Relaxed structures: R-3m KHoS2(10-11) on Ia-3 La2O3(110)

6 cells of KHoS2(10-11) on 2 of La2O3(110), with [2-31-1] along [1-1-1]; the film is strained by +4.1% and −1.2% in the plane and −0.8% along its normal. The learned potential PET-MAD placed the film on the substrate, for up to three pairs of terminations. DFT then relaxed up to 6 Å on each side of the interface, with the rest of the substrate held and the rest of the film rigid, and the same atoms of each slab alone.

The interface (36 Ho, 36 K, 80 La, 120 O and 72 S atoms), relaxed in r2SCAN+rVV10:
344
Lattice="9.8162 0 0 3.2721 18.5096 0 0 0 53.76" pbc="T T F"
O 5.573 0.933 7.046
La 1.867 5.608 6.995
O 2.301 10.188 7.046
La 8.412 14.863 6.995
O 5.866 8.563 7.092
O 12.41 17.818 7.092
La 4.71 3.201 7.235
O 4.21 5.542 7.178
La 7.981 7.83 7.203
La 11.254 12.456 7.235
O 10.754 14.797 7.178
La 4.709 17.085 7.203
O 9.386 5.976 7.286
O 6.114 15.231 7.286
La 7.859 1.274 7.398
O 2.182 3.456 7.399
La 4.586 10.528 7.398
O 8.727 12.711 7.399
O 6.941 3.511 7.493
O 3.669 12.766 7.493
O 8.988 9.176 8.711
O 5.716 18.431 8.711
La 4.751 7.072 8.793
La 11.295 16.327 8.793
O 2.235 6.875 8.876
O 8.779 16.13 8.876
O 9.24 2.401 9.021
La 8.243 4.601 9.016
O 5.968 11.656 9.021
La 4.971 13.856 9.016
O 7.155 6.83 9.117
La 11.42 9.248 9.067
O 3.883 16.084 9.117
La 8.148 18.503 9.067
La 1.767 2.192 9.329
O 4.268 2.349 9.348
La 8.311 11.447 9.329
O 10.812 11.604 9.348
O 7.274 0.117 9.363
O 4.002 9.372 9.363
O 7.106 3.474 10.939
O 4.337 5.976 10.929
La 8.363 7.955 10.907
O 3.834 12.729 10.939
O 10.881 15.23 10.929
La 5.091 17.21 10.907
O 9.273 5.659 11.05
O 6.001 14.914 11.05
La 8.341 1.429 11.105
La 1.822 6.041 11.106
La 5.069 10.683 11.105
La 8.367 15.296 11.106
O 2.224 3.686 11.178
O 10.682 8.359 11.241
O 8.768 12.94 11.178
O 7.41 17.614 11.241
O 0.886 0.883 11.256
La 4.739 3.617 11.314
O 7.43 10.138 11.256
La 11.283 12.872 11.314
O 4.167 9.246 12.786
O 10.711 18.501 12.786
La 7.994 4.759 12.858
O 7.328 7.166 12.876
La 4.722 14.014 12.858
O 4.056 16.421 12.876
O 4.056 2.019 12.997
O 10.601 11.274 12.997
La 1.636 2.314 13.086
La 4.908 6.941 13.086
La 8.18 11.569 13.086
La 11.452 16.196 13.086
O 9.032 2.609 13.176
O 5.76 11.864 13.176
O 2.488 6.716 13.297
La 1.823 9.123 13.315
O 9.032 15.971 13.297
La 8.367 18.378 13.315
O 5.649 4.636 13.386
O 12.193 13.891 13.386
La 8.367 1.025 14.862
O 2.377 3.726 14.932
O 8.921 5.52 14.947
La 5.095 10.28 14.862
O 8.921 12.981 14.932
O 5.649 14.775 14.947
O 1.041 0.953 15.022
O 7.586 10.208 15.022
La 4.722 3.207 15.09
La 7.994 7.834 15.09
La 11.266 12.462 15.09
La 4.722 17.089 15.09
O 5.993 1.169 15.247
O 5.503 7.937 15.233
O 10.367 8.241 15.158
O 2.721 10.424 15.247
O 12.047 17.192 15.233
O 7.095 17.495 15.158
La 1.45 5.916 15.318
La 7.994 15.171 15.318
O 5.76 4.558 16.793
O 2.488 13.812 16.793
O 8.775 2.271 16.883
La 1.45 2.446 16.865
O 5.503 11.525 16.883
La 7.994 11.7 16.865
O 2.721 7.071 17.004
O 9.265 16.326 17.004
La 4.908 0 17.094
La 8.18 4.627 17.094
La 1.636 9.255 17.094
La 4.908 13.882 17.094
O 3.823 2.184 17.183
O 10.367 11.438 17.183
La 5.095 6.809 17.322
O 7.586 6.984 17.304
La 11.639 16.064 17.322
O 4.314 16.239 17.304
O 10.601 4.697 17.394
O 7.328 13.952 17.394
La 5.095 3.339 18.869
O 10.367 8.085 18.94
La 11.639 12.594 18.869
O 7.095 17.34 18.94
O 5.993 1.014 19.029
O 1.041 1.318 18.955
O 2.721 10.269 19.029
O 7.586 10.572 18.955
La 8.367 1.421 19.097
La 1.823 6.048 19.097
La 5.095 10.675 19.097
La 8.367 15.303 19.097
O 7.439 3.735 19.24
O 5.503 8.302 19.165
O 4.167 12.99 19.24
O 12.047 17.557 19.165
O 4.167 5.529 19.255
La 7.994 8.23 19.326
O 10.711 14.783 19.255
La 4.722 17.485 19.326
O 0.924 4.541 20.833
La 11.248 9.376 20.82
O 10.567 11.803 20.82
O 7.374 13.943 20.783
La 4.771 0.159 20.893
O 4.105 2.523 20.941
O 7.328 6.59 20.95
La 8.161 11.617 21.024
La 4.885 6.935 21.064
O 4.048 15.959 21.063
La 1.655 2.278 21.171
La 11.462 16.25 21.158
O 9.061 16.533 21.174
La 8.373 4.442 21.343
O 2.419 7.192 21.252
O 5.774 11.373 21.307
La 5.085 13.777 21.31
O 9.017 1.988 21.364
O 8.904 9.313 21.419
O 5.67 18.483 21.406
O 2.51 10.177 22.717
O 5.649 8.36 22.828
La 1.809 5.514 22.927
O 4.252 5.516 22.916
La 8.375 15.002 22.903
O 5.762 0.952 23.044
La 11.303 12.496 22.961
O 10.861 14.861 23.032
La 7.945 7.782 23.063
O 8.707 12.643 23.14
La 4.807 17.234 23.144
La 4.778 3.221 23.216
O 9.319 5.836 23.179
O 3.901 12.818 23.202
O 12.256 17.54 23.201
O 2.401 3.24 23.299
O 7.179 3.613 23.263
O 5.928 15.145 23.297
La 4.693 10.467 23.357
La 8.152 1.333 23.562
O 9.675 2.79 24.501
O 2.692 0.173 24.583
O 8.898 16.415 24.637
O 6.916 6.45 24.713
La 4.639 6.968 24.722
La 11.349 9.032 24.726
O 10.704 11.277 24.755
O 3.86 9.089 24.94
O 8.82 9.063 24.944
La 5.031 0.089 25.047
La 8.31 4.683 25.028
La 8.383 11.295 24.974
La 4.984 13.871 25.012
La 11.212 16.29 25.016
O 2.084 6.56 25.312
La 1.848 2.187 25.416
O 4.273 2.501 25.626
O 10.527 18.492 25.665
O 6.099 11.954 25.779
O 3.085 14.797 25.984
K 7.096 7.908 26.731
K 2.18 12.21 26.686
S 3.57 18.131 26.825
S 7.442 2.94 27.097
S 6.303 14.965 27.244
K 6.31 17.749 27.232
S 4.772 5.914 27.327
Ho 2.147 6.428 27.527
S 1.971 9.164 27.46
S 9.084 12.12 27.506
Ho 4.84 3.251 27.611
Ho 7.719 0.364 27.758
Ho 3.66 15.529 27.949
Ho 6.444 12.384 27.961
S 2.117 3.674 28.236
Ho 9.397 9.589 28.355
S 5.09 0.675 28.677
S 9.347 6.893 28.696
S 10.97 16.185 28.707
S 6.694 9.851 28.94
S 3.892 12.951 28.943
K 8.897 3.935 29.547
K 7.958 16.094 29.621
K 1.654 0.919 29.683
K 3.608 9.938 29.745
K 6.14 6.87 29.812
K 10.506 13.245 29.818
S 8.436 0.925 30.44
S 5.61 3.908 30.396
S 2.918 6.953 30.379
S 4.619 16.362 30.428
S 7.315 13.204 30.522
S 10.116 10.164 30.695
Ho 5.859 1.384 31.288
Ho 3.156 4.464 31.329
Ho 10.253 7.471 31.342
Ho 11.85 16.838 31.304
Ho 7.446 10.65 31.424
Ho 4.782 13.745 31.356
S 3.264 1.835 32.236
S 10.353 4.92 32.236
S 7.626 8.005 32.236
S 4.9 11.09 32.236
S 11.989 14.175 32.236
S 9.262 17.26 32.236
K 9.887 1.98 33.039
K 7.16 5.065 33.039
K 4.433 8.15 33.039
K 11.523 11.235 33.039
K 8.796 14.32 33.039
K 6.07 17.404 33.039
S 6.693 2.123 33.842
S 3.967 5.208 33.842
S 11.056 8.293 33.842
S 8.329 11.378 33.842
S 5.603 14.463 33.842
S 12.692 17.547 33.842
Ho 4.085 2.58 34.735
Ho 1.358 5.665 34.735
Ho 8.448 8.749 34.735
Ho 5.721 11.834 34.735
Ho 2.994 14.919 34.735
Ho 10.084 18.004 34.735
S 1.478 3.036 35.629
S 8.567 6.121 35.629
S 5.84 9.206 35.629
S 3.114 12.291 35.629
S 10.203 15.376 35.629
S 7.477 18.461 35.629
K 1.012 0.096 36.431
K 8.101 3.181 36.431
K 5.374 6.266 36.431
K 2.648 9.351 36.431
K 9.737 12.436 36.431
K 7.01 15.521 36.431
S 7.634 0.239 37.234
S 4.908 3.324 37.234
S 2.181 6.409 37.234
S 9.27 9.494 37.234
S 6.543 12.579 37.234
S 3.817 15.664 37.234
Ho 5.026 0.696 38.128
Ho 2.299 3.781 38.128
Ho 9.389 6.866 38.128
Ho 6.662 9.951 38.128
Ho 3.935 13.036 38.128
Ho 11.025 16.12 38.128
S 2.419 1.152 39.021
S 9.508 4.237 39.021
S 6.782 7.322 39.021
S 4.055 10.407 39.021
S 11.144 13.492 39.021
S 8.418 16.577 39.021
K 9.042 1.297 39.824
K 6.315 4.382 39.824
K 3.589 7.467 39.824
K 10.678 10.552 39.824
K 7.951 13.637 39.824
K 5.225 16.722 39.824
S 5.848 1.44 40.627
S 3.122 4.525 40.627
S 10.211 7.61 40.627
S 7.484 10.695 40.627
S 4.758 13.78 40.627
S 11.847 16.865 40.627
Ho 3.273 1.921 41.543
Ho 10.353 4.989 41.532
Ho 7.636 8.091 41.543
Ho 4.9 11.159 41.532
Ho 11.998 14.261 41.543
Ho 9.262 17.328 41.532
S 0.633 2.337 42.376
S 7.705 5.436 42.355
S 4.995 8.507 42.376
S 2.252 11.606 42.355
S 9.358 14.677 42.376
S 6.614 17.776 42.355
K 7.26 2.417 43.333
K 1.807 8.587 43.333
K 6.17 14.757 43.333
K 4.46 5.576 43.4
K 8.823 11.746 43.4
K 3.369 17.916 43.4
S 4.084 2.595 44.122
S 1.318 5.62 44.067
S 8.447 8.765 44.122
S 5.681 11.79 44.067
S 2.994 14.935 44.122
S 10.044 17.96 44.067
Ho 8.47 6.052 44.793
Ho 3.017 12.222 44.793
Ho 7.38 18.392 44.793
Ho 1.3 2.946 44.858
Ho 5.663 9.115 44.858
Ho 10.025 15.285 44.858
S 1.763 0.531 45.9
S 8.744 3.623 45.857
S 6.126 6.701 45.9
S 3.29 9.793 45.857
S 10.489 12.871 45.9
S 7.653 15.963 45.857
K 5.814 3.783 46.744
K 10.177 9.952 46.744
K 4.724 16.122 46.744

The strained slab of R-3m KHoS2(10-11) alone (36 Ho, 36 K and 72 S atoms), relaxed in r2SCAN+rVV10:
144
Lattice="9.8162 0 0 3.2721 18.5096 0 0 0 34.56" pbc="T T F"
K 7.631 5.616 6.993
K 2.18 11.788 6.995
K 6.542 17.956 6.995
S 7.313 2.704 7.868
S 4.692 5.777 7.902
S 1.861 8.875 7.869
S 9.056 11.948 7.904
S 6.222 15.044 7.868
S 3.603 18.118 7.905
Ho 7.787 0.295 8.915
Ho 2.333 6.465 8.914
Ho 6.696 12.634 8.915
Ho 4.984 3.366 8.973
Ho 9.347 9.536 8.973
Ho 3.893 15.706 8.973
S 5.015 0.654 9.623
S 9.377 6.824 9.622
S 3.924 12.994 9.623
S 2.328 3.8 9.682
S 6.69 9.97 9.682
S 11.053 16.141 9.682
K 9.005 3.832 10.328
K 3.549 10.003 10.335
K 7.913 16.173 10.33
K 1.835 0.822 10.402
K 6.197 6.993 10.397
K 10.556 13.164 10.401
S 8.447 0.902 11.365
S 5.737 3.971 11.386
S 2.994 7.072 11.364
S 10.1 10.14 11.386
S 7.357 13.242 11.364
S 4.646 16.31 11.386
Ho 5.816 1.326 12.201
Ho 3.098 4.426 12.207
Ho 10.179 7.495 12.201
Ho 7.46 10.595 12.208
Ho 4.726 13.665 12.201
Ho 11.823 16.766 12.208
S 3.248 1.811 13.092
S 10.337 4.896 13.092
S 7.611 7.981 13.092
S 4.884 11.066 13.092
S 11.973 14.151 13.092
S 9.247 17.236 13.092
K 9.871 1.956 13.895
K 7.144 5.041 13.895
K 4.418 8.126 13.895
K 11.507 11.211 13.895
K 8.78 14.296 13.895
K 6.054 17.381 13.895
S 6.677 2.099 14.698
S 3.951 5.184 14.698
S 11.04 8.269 14.698
S 8.313 11.354 14.698
S 5.587 14.439 14.698
S 12.676 17.524 14.698
Ho 4.069 2.556 15.591
Ho 1.342 5.641 15.591
Ho 8.432 8.726 15.591
Ho 5.705 11.811 15.591
Ho 2.978 14.896 15.591
Ho 10.068 17.981 15.591
S 1.462 3.012 16.485
S 8.552 6.097 16.485
S 5.825 9.182 16.485
S 3.098 12.267 16.485
S 10.188 15.352 16.485
S 7.461 18.437 16.485
K 0.996 0.072 17.288
K 8.085 3.157 17.288
K 5.359 6.242 17.288
K 2.632 9.327 17.288
K 9.721 12.412 17.288
K 6.995 15.497 17.288
S 7.618 0.215 18.09
S 4.892 3.3 18.09
S 2.165 6.385 18.09
S 9.254 9.47 18.09
S 6.528 12.555 18.09
S 3.801 15.64 18.09
Ho 5.01 0.672 18.984
Ho 2.283 3.757 18.984
Ho 9.373 6.842 18.984
Ho 6.646 9.927 18.984
Ho 3.919 13.012 18.984
Ho 11.009 16.097 18.984
S 2.403 1.129 19.877
S 9.492 4.213 19.877
S 6.766 7.298 19.877
S 4.039 10.383 19.877
S 11.129 13.468 19.877
S 8.402 16.553 19.877
K 9.026 1.273 20.68
K 6.3 4.358 20.68
K 3.573 7.443 20.68
K 10.662 10.528 20.68
K 7.936 13.613 20.68
K 5.209 16.698 20.68
S 5.833 1.416 21.483
S 3.106 4.501 21.483
S 10.195 7.586 21.483
S 7.469 10.671 21.483
S 4.742 13.756 21.483
S 11.832 16.841 21.483
Ho 3.257 1.898 22.399
Ho 10.337 4.965 22.388
Ho 7.62 8.068 22.399
Ho 4.884 11.135 22.388
Ho 11.983 14.237 22.399
Ho 9.246 17.305 22.388
S 0.617 2.313 23.232
S 7.689 5.413 23.211
S 4.979 8.483 23.232
S 2.236 11.583 23.211
S 9.342 14.653 23.232
S 6.599 17.753 23.211
K 7.245 2.393 24.19
K 1.791 8.563 24.19
K 6.154 14.733 24.19
K 4.444 5.552 24.256
K 8.807 11.722 24.256
K 3.353 17.892 24.256
S 1.303 5.597 24.923
S 5.665 11.766 24.923
S 10.028 17.936 24.923
S 4.068 2.572 24.978
S 8.431 8.742 24.978
S 2.978 14.912 24.978
Ho 8.454 6.028 25.649
Ho 3.001 12.198 25.649
Ho 7.364 18.368 25.649
Ho 1.284 2.922 25.714
Ho 5.647 9.092 25.714
Ho 10.01 15.261 25.714
S 8.728 3.6 26.713
S 3.274 9.77 26.713
S 7.637 15.94 26.713
S 1.748 0.507 26.756
S 6.11 6.677 26.756
S 10.473 12.847 26.756
K 5.799 3.759 27.6
K 10.161 9.929 27.6
K 4.708 16.099 27.6

The interface (36 Ho, 36 K, 80 La, 120 O and 72 S atoms), relaxed in r2SCAN+rVV10:
344
Lattice="9.8162 0 0 3.2721 18.5096 0 0 0 53.76" pbc="T T F"
La 4.711 0.272 7.015
O 4.1 2.507 7.027
O 0.89 4.561 6.958
La 11.255 9.527 7.015
O 10.644 11.761 7.027
O 7.434 13.815 6.958
La 1.665 2.4 7.247
O 7.115 6.402 7.159
La 4.948 6.988 7.22
O 2.652 7.501 7.238
La 8.209 11.655 7.247
O 3.843 15.656 7.159
La 11.492 16.243 7.22
O 9.196 16.756 7.238
La 8.451 4.477 7.405
La 5.179 13.732 7.405
O 9.157 2.122 7.496
O 5.885 11.377 7.496
O 2.568 0.045 7.57
O 9.112 9.3 7.57
La 1.816 5.771 8.735
La 8.36 15.025 8.735
O 4.325 5.663 8.942
O 5.628 8.332 8.902
O 10.869 14.918 8.942
O 12.172 17.586 8.902
O 5.627 0.937 8.988
La 8.02 7.83 9.025
O 2.355 10.192 8.988
La 4.748 17.084 9.025
La 4.753 3.272 9.122
La 11.297 12.527 9.122
O 7.13 3.611 9.217
O 9.265 5.779 9.219
O 3.858 12.866 9.217
O 5.993 15.034 9.219
La 8.031 1.32 9.333
O 2.262 3.368 9.267
La 4.759 10.575 9.333
O 8.806 12.623 9.267
O 9.029 9.168 10.817
O 5.756 18.423 10.817
O 2.236 6.903 10.882
La 4.723 7.082 10.914
O 8.781 16.157 10.882
La 11.268 16.337 10.914
O 9.284 2.456 11.04
O 6.012 11.711 11.04
La 4.898 0.006 11.12
La 8.2 4.638 11.12
La 11.442 9.261 11.12
La 4.928 13.893 11.12
O 7.094 6.813 11.17
O 3.822 16.067 11.17
La 1.826 2.185 11.33
O 4.312 2.358 11.329
La 8.37 11.44 11.33
O 10.856 11.613 11.329
O 7.343 0.053 11.412
O 4.071 9.308 11.412
O 7.095 3.458 12.942
La 8.367 7.966 12.871
O 3.823 12.713 12.942
La 5.095 17.221 12.871
O 9.265 5.642 13.031
O 4.314 5.945 12.957
O 5.993 14.896 13.031
O 10.858 15.2 12.957
La 8.367 1.421 13.099
La 1.823 6.048 13.099
La 5.095 10.675 13.099
La 8.367 15.303 13.099
O 2.231 3.675 13.167
O 10.711 8.362 13.242
O 8.775 12.929 13.167
O 7.439 17.617 13.242
O 0.895 0.901 13.257
La 4.722 3.602 13.328
O 7.439 10.156 13.257
La 11.266 12.857 13.328
O 4.167 9.246 14.803
O 10.711 18.501 14.803
La 7.994 4.759 14.875
O 7.328 7.166 14.892
La 4.722 14.014 14.875
O 4.056 16.421 14.892
O 4.056 2.019 15.014
O 10.601 11.274 15.014
La 1.636 2.314 15.103
La 4.908 6.941 15.103
La 8.18 11.569 15.103
La 11.452 16.196 15.103
O 9.032 2.609 15.193
O 5.76 11.864 15.193
O 2.488 6.716 15.314
La 1.823 9.123 15.331
O 9.032 15.971 15.314
La 8.367 18.378 15.331
O 5.649 4.636 15.403
O 12.193 13.891 15.403
La 8.367 1.025 16.878
O 2.377 3.726 16.949
La 5.095 10.28 16.878
O 8.921 12.981 16.949
O 1.041 0.953 17.039
O 8.921 5.52 16.964
O 7.586 10.208 17.039
O 5.649 14.775 16.964
La 4.722 3.207 17.107
La 7.994 7.834 17.107
La 11.266 12.462 17.107
La 4.722 17.089 17.107
O 5.503 7.937 17.25
O 10.367 8.241 17.175
O 12.047 17.192 17.25
O 7.095 17.495 17.175
O 5.993 1.169 17.264
La 1.45 5.916 17.335
O 2.721 10.424 17.264
La 7.994 15.171 17.335
O 5.76 4.558 18.81
O 2.488 13.812 18.81
O 8.775 2.271 18.9
La 1.45 2.446 18.882
O 5.503 11.525 18.9
La 7.994 11.7 18.882
O 2.721 7.071 19.021
O 9.265 16.326 19.021
La 4.908 0 19.11
La 8.18 4.627 19.11
La 1.636 9.255 19.11
La 4.908 13.882 19.11
O 3.823 2.184 19.2
O 10.367 11.438 19.2
La 5.095 6.809 19.339
O 7.586 6.984 19.321
La 11.639 16.064 19.339
O 4.314 16.239 19.321
O 10.601 4.697 19.411
O 7.328 13.952 19.411
La 5.128 3.371 20.837
O 1.02 1.271 20.903
La 11.598 12.582 20.921
O 7.076 17.287 20.935
O 6.026 1.014 20.996
O 10.356 8.151 20.988
La 8.379 1.413 21.102
La 1.859 6.08 21.06
O 2.681 10.279 21.094
O 7.575 10.637 21.102
La 5.086 10.686 21.139
O 12.072 17.521 21.129
O 5.514 8.343 21.151
O 10.66 14.739 21.244
La 8.345 15.263 21.182
O 7.463 3.764 21.255
O 4.198 5.576 21.317
O 4.175 13.004 21.298
La 4.688 17.478 21.306
La 7.964 8.248 21.366
O 4.009 2.592 22.705
O 0.839 4.731 22.682
La 4.698 0.155 22.8
La 11.184 9.362 22.898
O 10.439 11.681 22.926
La 1.66 2.43 22.99
O 7.236 6.656 23.049
O 2.557 7.378 23.093
O 7.436 13.88 23.117
O 4.218 15.841 23.127
La 4.934 7.136 23.197
La 11.456 16.084 23.168
O 9.07 16.523 23.237
O 9.058 2.281 23.279
O 2.387 0.135 23.366
La 8.397 4.572 23.376
O 5.699 11.292 23.389
La 8.029 11.463 23.388
La 5.002 13.591 23.428
O 8.879 9.162 23.471
O 12.345 17.899 24.317
O 5.598 1.225 24.626
La 1.872 5.832 24.69
O 3.514 12.487 24.745
La 4.739 3.493 24.833
O 5.773 8.661 24.783
O 10.811 14.567 24.802
O 2.377 3.558 24.89
O 9.364 6.011 24.923
La 4.682 17.25 24.886
La 7.805 1.188 24.959
La 8.464 14.981 25.037
La 11.068 12.255 25.098
La 7.955 7.789 25.171
O 4.36 5.861 25.341
O 2.324 10.01 25.648
La 4.652 10.51 25.559
O 8.829 12.741 25.646
O 7.344 3.452 25.725
O 6.628 16.337 25.976
K 10.12 3.993 26.532
K 4.421 0.281 26.711
S 5.927 13.036 26.913
S 8.791 9.829 26.963
K 3.064 13.766 26.962
S 1.691 6.73 27.339
S 3.464 16.45 27.317
S 4.384 3.427 27.541
S 7.325 0.555 27.605
Ho 4.312 6.192 27.575
Ho 11.438 9.373 27.636
Ho 8.442 12.369 27.753
Ho 6.99 3.277 27.918
Ho 6.03 15.682 27.948
Ho 9.751 0.21 28.524
S 4.245 8.985 28.462
S 6.899 5.889 28.63
S 11.134 12.016 28.606
S 8.55 15.04 28.687
S 9.639 2.814 29.044
S 5.861 18.275 29.011
K 7.339 8.81 29.531
K 4.661 11.865 29.657
K 11.577 15.071 29.658
K 10.019 5.848 29.756
K 2.936 2.736 29.907
K 9.01 18.058 29.861
S 3.516 5.732 30.381
S 10.618 8.797 30.392
S 7.802 11.795 30.437
S 5.106 14.884 30.473
S 6.2 2.599 30.558
S 12.187 17.947 30.759
Ho 6.004 5.196 31.296
Ho 3.319 8.252 31.279
Ho 10.397 11.308 31.296
Ho 7.671 14.363 31.322
Ho 8.709 2.156 31.479
Ho 5.015 17.463 31.463
S 1.538 1.617 32.261
S 8.628 4.702 32.261
S 5.901 7.787 32.261
S 3.175 10.872 32.261
S 10.264 13.957 32.261
S 7.537 17.042 32.261
K 4.731 1.472 33.064
K 2.005 4.557 33.064
K 9.094 7.642 33.064
K 6.367 10.727 33.064
K 3.641 13.812 33.064
K 10.73 16.897 33.064
S 7.925 1.33 33.866
S 5.198 4.414 33.866
S 2.472 7.499 33.866
S 9.561 10.584 33.866
S 6.834 13.669 33.866
S 4.108 16.754 33.866
Ho 0.717 0.873 34.76
Ho 7.807 3.958 34.76
Ho 5.08 7.043 34.76
Ho 2.353 10.127 34.76
Ho 9.443 13.212 34.76
Ho 6.716 16.297 34.76
S 3.324 0.416 35.653
S 10.414 3.501 35.653
S 7.687 6.586 35.653
S 4.96 9.671 35.653
S 12.05 12.756 35.653
S 9.323 15.841 35.653
K 6.517 0.271 36.456
K 3.79 3.356 36.456
K 10.88 6.441 36.456
K 8.153 9.526 36.456
K 5.426 12.611 36.456
K 12.516 15.696 36.456
S 9.711 0.128 37.259
S 6.984 3.213 37.259
S 4.257 6.298 37.259
S 11.347 9.383 37.259
S 8.62 12.468 37.259
S 5.893 15.553 37.259
Ho 9.592 2.756 38.152
Ho 6.866 5.841 38.152
Ho 4.139 8.926 38.152
Ho 11.229 12.011 38.152
Ho 8.502 15.096 38.152
Ho 5.775 18.181 38.152
S 2.383 2.3 39.046
S 9.473 5.385 39.046
S 6.746 8.47 39.046
S 4.019 11.555 39.046
S 11.109 14.64 39.046
S 8.382 17.725 39.046
K 5.576 2.155 39.849
K 2.849 5.24 39.849
K 9.939 8.325 39.849
K 7.212 11.41 39.849
K 4.486 14.495 39.849
K 11.575 17.58 39.849
S 8.77 2.012 40.651
S 6.043 5.097 40.651
S 3.316 8.182 40.651
S 10.406 11.267 40.651
S 7.679 14.352 40.651
S 4.952 17.437 40.651
Ho 1.538 1.548 41.556
Ho 8.619 4.616 41.567
Ho 5.901 7.718 41.556
Ho 3.165 10.786 41.567
Ho 10.264 13.888 41.556
Ho 7.528 16.956 41.567
S 4.186 1.101 42.38
S 1.443 4.2 42.401
S 8.549 7.271 42.38
S 5.806 10.37 42.401
S 3.096 13.44 42.38
S 10.168 16.54 42.401
K 7.432 0.961 43.424
K 4.631 4.12 43.358
K 1.978 7.131 43.424
K 8.994 10.29 43.358
K 6.341 13.301 43.424
K 3.541 16.46 43.358
S 0.757 0.917 44.092
S 7.807 3.942 44.147
S 5.12 7.087 44.092
S 2.354 10.112 44.147
S 9.482 13.257 44.092
S 6.717 16.281 44.147
Ho 3.421 0.485 44.818
Ho 7.784 6.655 44.818
Ho 2.331 12.825 44.818
Ho 0.775 3.592 44.883
Ho 5.138 9.762 44.883
Ho 9.501 15.931 44.883
S 3.148 2.914 45.882
S 10.128 6.006 45.924
S 7.511 9.084 45.882
S 4.675 12.176 45.924
S 11.873 15.253 45.882
S 9.037 18.346 45.924
K 6.077 2.755 46.768
K 10.44 8.925 46.768
K 4.986 15.094 46.768
